Relaxed surfaces of BaKCu4S4 (Cmmm)

Miller indices refer to the conventional cell with roughly a = 5.5 Å, b = 12.8 Å, c = 5.5 Å. A slab's termination, or an adsorbate's site, needn't be the most stable one. Unless it was free, the lattice is the bulk crystal's, which may come from another functional.

A (131) slab with H added as an adsorbate (3 Ba, 12 Cu, 1 H, 3 K and 12 S atoms), relaxed in r2SCAN with the first 16 atoms held:
31
Lattice="7.6956 0 0 -1.9289 8.627 0 0 0 22.9587" pbc="T T F"
S 5.744 5.149 7.101
S 1.944 5.162 7.102
Cu 5.785 7.46 7.101
Cu 1.9 7.484 7.169
K -0.003 2.618 7.265
S -0.014 8.608 7.37
S 3.85 8.576 7.384
Ba 3.845 2.593 7.596
Cu -0.007 6.045 7.924
Cu 3.846 6.121 7.972
Cu 5.782 4.946 9.489
Cu 1.908 4.97 9.467
S 1.914 2.649 10.056
S 5.776 2.635 10.069
Ba 0 0 10.229
K 3.848 0 10.229
S 3.853 6.001 10.405
Cu 0.001 3.703 10.466
S -0.013 6.007 10.463
Cu 3.868 3.711 11.024
Cu 1.864 2.528 12.429
Cu 5.796 2.535 12.459
Ba 1.972 6.083 12.853
S 1.95 0.031 13.085
S 5.722 0.042 13.099
K 5.753 6.027 13.126
Cu -0.01 0.994 13.291
Cu 3.831 1.221 13.33
S 3.814 3.502 13.371
S -0.003 3.464 13.481
H 0.041 3.174 14.804

A (131) slab with H added as an adsorbate (3 Ba, 12 Cu, 1 H, 3 K and 12 S atoms), relaxed in r2SCAN with the first 16 atoms held:
31
Lattice="7.6956 0 0 -1.9289 8.627 0 0 0 22.9587" pbc="T T F"
S 5.744 5.149 7.101
S 1.944 5.162 7.102
Cu 5.785 7.46 7.101
Cu 1.9 7.484 7.169
K -0.003 2.618 7.265
S -0.014 8.608 7.37
S 3.85 8.576 7.384
Ba 3.845 2.593 7.596
Cu -0.007 6.045 7.924
Cu 3.846 6.121 7.972
Cu 5.782 4.946 9.489
Cu 1.908 4.97 9.467
S 1.914 2.649 10.056
S 5.776 2.635 10.069
Ba 0 0 10.229
K 3.848 0 10.229
S 3.847 5.996 10.41
S -0.006 5.931 10.452
Cu 3.908 3.759 11.04
Cu -0.014 3.567 11.176
Cu 2.181 2.216 12.236
Cu 5.581 2.184 12.252
Ba 1.96 6.041 12.889
S 1.903 0.03 13.111
K 5.756 6.071 13.111
S 5.853 0.047 13.177
Cu 0.057 1.284 13.37
S 3.817 3.437 13.377
Cu 3.87 0.995 13.499
S 0.002 3.532 13.603
H 6.38 3.633 13.942

A (131) slab with CH3 added as an adsorbate (3 Ba, 1 C, 12 Cu, 3 H, 3 K and 12 S atoms), relaxed in r2SCAN with the first 16 atoms held:
34
Lattice="7.6956 0 0 -1.9289 8.627 0 0 0 22.9587" pbc="T T F"
S 5.744 5.149 7.101
S 1.944 5.162 7.102
Cu 5.785 7.46 7.101
Cu 1.9 7.484 7.169
K -0.003 2.618 7.265
S -0.014 8.608 7.37
S 3.85 8.576 7.384
Ba 3.845 2.593 7.596
Cu -0.007 6.045 7.924
Cu 3.846 6.121 7.972
Cu 5.782 4.946 9.489
Cu 1.908 4.97 9.467
S 1.914 2.649 10.056
S 5.776 2.635 10.069
Ba 0 0 10.229
K 3.848 0 10.229
S 3.859 5.993 10.413
S 0 6.071 10.487
Cu -0.011 3.732 10.928
Cu 3.876 3.684 10.974
Cu 1.937 2.691 12.372
Cu 5.819 2.69 12.429
Ba 2.018 5.973 12.887
S 3.903 8.543 13.109
K 5.802 5.93 13.16
Cu 3.979 1.14 13.29
Cu -0.035 1.17 13.344
S 0.057 3.433 13.425
S 3.854 3.411 13.402
S 1.98 0.025 13.68
C 1.999 0.449 15.47
H 2 1.533 15.573
H 1.112 0.034 15.945
H 2.896 0.038 15.929

A (131) slab (3 Ba, 12 Cu, 3 K and 12 S atoms), relaxed in r2SCAN with the first 16 atoms held:
30
Lattice="7.6956 0 0 -1.9289 8.627 0 0 0 22.9587" pbc="T T F"
S 5.744 5.149 7.101
S 1.944 5.162 7.102
Cu 5.785 7.46 7.101
Cu 1.9 7.484 7.169
K -0.003 2.618 7.265
S -0.014 8.608 7.37
S 3.85 8.576 7.384
Ba 3.845 2.593 7.596
Cu -0.007 6.045 7.924
Cu 3.846 6.121 7.972
Cu 5.782 4.946 9.489
Cu 1.908 4.97 9.467
S 1.914 2.649 10.056
S 5.776 2.635 10.069
Ba 0 0 10.229
K 3.848 0 10.229
S -0.009 5.99 10.391
S 3.853 5.977 10.403
Cu -0.015 3.684 10.97
Cu 3.857 3.662 10.99
Cu 1.92 2.501 12.484
Cu 5.773 2.58 12.532
Ba 1.92 6.032 12.867
S 1.915 0.047 13.073
S 5.78 0.017 13.087
K 5.768 6.005 13.197
Cu 3.866 1.141 13.292
Cu -0.02 1.167 13.362
S 0.021 3.477 13.358
S 3.822 3.463 13.355
